Relaxed point defects in BaCaZr2O6 (Pmn21)

Each is one defect in a periodic cell, named by the atoms that it adds and removes. Nearby atoms may have rearranged, and its site needn't be the most stable one. Unless it was free, the lattice is the bulk crystal's, which may come from another functional.

One O vacancy (Ba8Ca8O47Zr16, charge +2), loosely relaxed in r2SCAN:
79
Lattice="0 0 -11.5898 8.1869 5.8768 -5.7949 8.1869 -5.8768 -5.7949" pbc="T T T"
Zr 14.333 -1.434 -20.316
O 12.292 -1.401 -19.782
O 14.749 0.223 -19.114
O 12.283 1.492 -17.634
Ca 12.056 -1.596 -17.425
Zr 10.207 1.439 -17.386
Zr 14.344 1.375 -17.406
Ba 8.209 4.436 -17.397
O 8.171 1.463 -16.86
O 8.204 -4.456 -16.842
O 13.959 -0.531 -16.282
O 10.534 -0.217 -16.148
O 10.515 2.898 -15.927
O 10.417 -3.007 -15.833
O 8.211 4.234 -14.799
O 8.151 -1.685 -14.738
Zr 6.105 -1.487 -14.52
Zr 10.219 -1.435 -14.459
Ba 4.095 1.462 -14.483
Ba 12.23 1.453 -14.491
Ca 8.246 1.784 -14.466
Ca 8.232 -4.129 -14.403
Zr 14.35 -1.292 -14.408
O 4.09 -1.391 -13.891
O 12.297 -1.418 -13.942
O 6.548 0.204 -13.33
O 9.778 0.229 -13.253
O 14.759 0.271 -13.316
O 6.348 -2.934 -12.987
O 9.97 -2.871 -12.961
O 6.449 2.967 -13.027
O 9.986 2.975 -13.046
O 12.25 1.605 -11.872
Zr 6.198 1.321 -11.768
Ba 8.238 4.466 -11.65
Ba 8.172 -1.488 -11.588
Zr 2.046 1.462 -11.558
Zr 10.198 1.463 -11.59
Zr 14.322 1.464 -11.572
O 4.228 1.89 -11.626
Ca 4.12 -1.83 -11.502
Ca 12.227 -1.753 -11.475
O 8.178 -4.493 -10.995
O 8.068 1.592 -10.936
O 2.494 -0.227 -10.427
O 5.778 -0.229 -10.419
O 10.545 -0.209 -10.389
O 13.953 -0.23 -10.427
O 5.852 -3.037 -10.121
O 10.496 -3.005 -10.091
O 10.515 2.911 -10.12
O 8.193 -1.699 -8.953
O 8.16 4.2 -9.018
Zr 6.124 -1.457 -8.705
Zr 2.078 -1.42 -8.725
Zr 10.234 -1.43 -8.717
Ba 4.102 1.442 -8.719
Ba 12.264 1.415 -8.701
Ca 8.242 -4.086 -8.59
Ca 8.269 1.731 -8.522
O 4.098 -1.411 -8.132
O 6.535 0.189 -7.496
O 9.863 0.201 -7.466
O 1.697 0.256 -7.528
O 6.394 2.907 -7.414
O 6.388 -2.906 -7.214
O 9.99 2.978 -7.226
O 10.079 -2.839 -7.15
O 4.088 1.661 -6.089
Ba 8.17 -1.428 -5.8
Zr 2.04 1.428 -5.796
Zr 6.132 1.425 -5.828
Ca 4.075 -1.736 -5.72
O 2.464 -0.226 -4.595
O 5.749 -0.221 -4.598
O 5.866 2.915 -4.376
O 5.826 -2.985 -4.333
Zr 2.066 -1.421 -2.907
O 1.68 0.263 -1.7

One O vacancy (Ba8Ca8O47Zr16), loosely relaxed in r2SCAN:
79
Lattice="0 0 -11.5898 8.1869 5.8768 -5.7949 8.1869 -5.8768 -5.7949" pbc="T T T"
Zr 14.323 -1.443 -20.294
O 12.281 -1.407 -19.733
O 14.727 0.245 -19.109
O 12.281 1.619 -17.678
Zr 10.215 1.433 -17.4
Zr 14.342 1.422 -17.394
Ca 12.243 -1.722 -17.343
O 8.191 -4.47 -16.805
O 8.184 1.423 -16.81
O 13.928 -0.269 -16.205
O 10.615 -0.229 -16.184
O 10.478 -2.99 -15.893
O 10.517 2.892 -15.918
O 8.186 -1.648 -14.764
O 8.19 4.215 -14.785
Zr 6.126 -1.44 -14.492
Zr 10.245 -1.444 -14.494
Zr 14.311 -1.438 -14.49
Ba 4.097 1.443 -14.484
Ba 12.275 1.426 -14.508
Ca 8.197 -4.116 -14.391
Ca 8.196 1.755 -14.404
O 4.099 -1.407 -13.888
O 12.292 -1.426 -13.907
O 9.845 0.224 -13.291
O 14.749 0.241 -13.312
O 6.553 0.266 -13.329
O 6.413 -2.888 -13.002
O 9.957 -2.897 -13.007
O 6.39 3.002 -13.002
O 9.958 2.974 -13.024
O 12.286 1.647 -11.886
O 4.116 1.701 -11.804
Ba 8.196 -1.44 -11.605
Zr 2.035 1.438 -11.583
Zr 6.154 1.418 -11.601
Zr 10.223 1.438 -11.603
Zr 14.339 1.432 -11.601
Ba 8.175 4.428 -11.598
Ca 4.089 -1.789 -11.487
Ca 12.266 -1.769 -11.479
O 8.186 -4.468 -11.003
O 8.189 1.41 -11.02
O 2.455 -0.234 -10.399
O 5.754 -0.231 -10.407
O 10.629 -0.231 -10.399
O 13.935 -0.238 -10.416
O 5.849 -2.988 -10.122
O 10.511 -2.991 -10.116
O 10.523 2.898 -10.121
O 8.188 -1.664 -8.986
O 8.19 4.236 -8.974
Zr 6.129 -1.452 -8.699
Zr 2.062 -1.434 -8.701
Zr 10.242 -1.436 -8.707
Ba 12.282 1.424 -8.714
Ba 4.12 1.452 -8.728
Ca 8.199 -4.126 -8.592
Ca 8.176 1.763 -8.611
O 4.095 -1.426 -8.113
O 1.638 0.226 -7.501
O 6.533 0.204 -7.483
O 9.841 0.218 -7.494
O 6.413 2.958 -7.258
O 6.429 -2.898 -7.224
O 9.981 -2.89 -7.209
O 9.966 2.978 -7.224
O 4.092 1.65 -6.092
Ba 8.186 -1.433 -5.805
Zr 2.038 1.423 -5.807
Zr 6.144 1.426 -5.809
Ba 8.193 4.438 -5.815
Ca 4.098 -1.753 -5.699
O 2.46 -0.23 -4.596
O 5.734 -0.223 -4.594
O 5.872 -2.97 -4.335
O 5.86 2.894 -4.329
Zr 2.061 -1.436 -2.907
O 1.666 0.234 -1.7

One O vacancy (Ba8Ca8O47Zr16, charge +1, atomic moments summing to 0.4 μB), loosely relaxed in r2SCAN:
79
Lattice="0 0 -11.5898 8.1869 5.8768 -5.7949 8.1869 -5.8768 -5.7949" pbc="T T T"
Zr 14.314 -1.453 -20.291
O 12.278 -1.44 -19.704
O 14.705 0.199 -19.061
O 12.287 1.675 -17.702
Zr 10.225 1.44 -17.395
Zr 14.339 1.444 -17.396
Ca 12.283 -1.747 -17.306
Ba 8.186 -1.447 -17.339
O 8.187 -4.477 -16.802
O 8.185 1.425 -16.811
O 10.626 -0.206 -16.155
O 13.924 -0.194 -16.171
O 10.454 -2.94 -15.922
O 10.527 2.921 -15.94
O 8.185 4.276 -14.777
Zr 6.029 -1.446 -14.463
Zr 10.343 -1.447 -14.463
Zr 14.337 -1.443 -14.504
Ba 12.297 1.46 -14.5
Ca 8.181 -4.289 -14.377
Ca 8.186 1.723 -14.394
O 4.097 -1.43 -13.874
O 12.274 -1.428 -13.873
O 6.57 0.175 -13.282
O 9.801 0.174 -13.282
O 14.717 0.21 -13.279
O 6.54 -2.915 -13.1
O 9.829 -2.916 -13.103
O 6.435 2.936 -13.054
O 9.939 2.937 -13.052
O 4.085 1.658 -11.873
O 12.287 1.659 -11.871
Ba 8.186 -1.44 -11.589
Zr 2.023 1.439 -11.603
Zr 6.156 1.438 -11.598
Zr 10.216 1.437 -11.598
Zr 14.348 1.44 -11.602
Ba 8.186 4.436 -11.626
Ca 4.061 -1.73 -11.436
Ca 12.31 -1.729 -11.435
O 8.185 -4.453 -11.007
O 8.186 1.439 -10.999
O 2.442 -0.209 -10.372
O 5.741 -0.203 -10.371
O 10.633 -0.203 -10.371
O 13.931 -0.207 -10.371
O 5.851 -2.946 -10.156
O 10.518 -2.946 -10.158
O 5.836 2.927 -10.152
O 10.535 2.926 -10.151
O 8.186 -1.636 -8.979
O 8.186 4.247 -9.012
Zr 2.056 -1.452 -8.702
Zr 6.137 -1.439 -8.693
Zr 10.235 -1.438 -8.695
Ba 4.098 1.417 -8.729
Ba 12.274 1.417 -8.728
Ca 8.185 -4.135 -8.587
Ca 8.185 1.72 -8.571
O 4.094 -1.439 -8.115
O 1.663 0.2 -7.474
O 6.53 0.207 -7.47
O 9.839 0.207 -7.471
O 6.446 2.96 -7.255
O 9.927 2.961 -7.255
O 6.439 -2.912 -7.237
O 9.935 -2.912 -7.237
O 4.083 1.676 -6.114
Zr 2.031 1.444 -5.808
Zr 6.145 1.441 -5.805
Ba 8.186 4.435 -5.803
Ca 4.085 -1.745 -5.719
O 2.447 -0.195 -4.583
O 5.743 -0.206 -4.565
O 5.841 2.922 -4.351
O 5.92 -2.942 -4.329
Zr 2.034 -1.443 -2.915
Ba 4.073 1.461 -2.912
O 1.652 0.211 -1.69
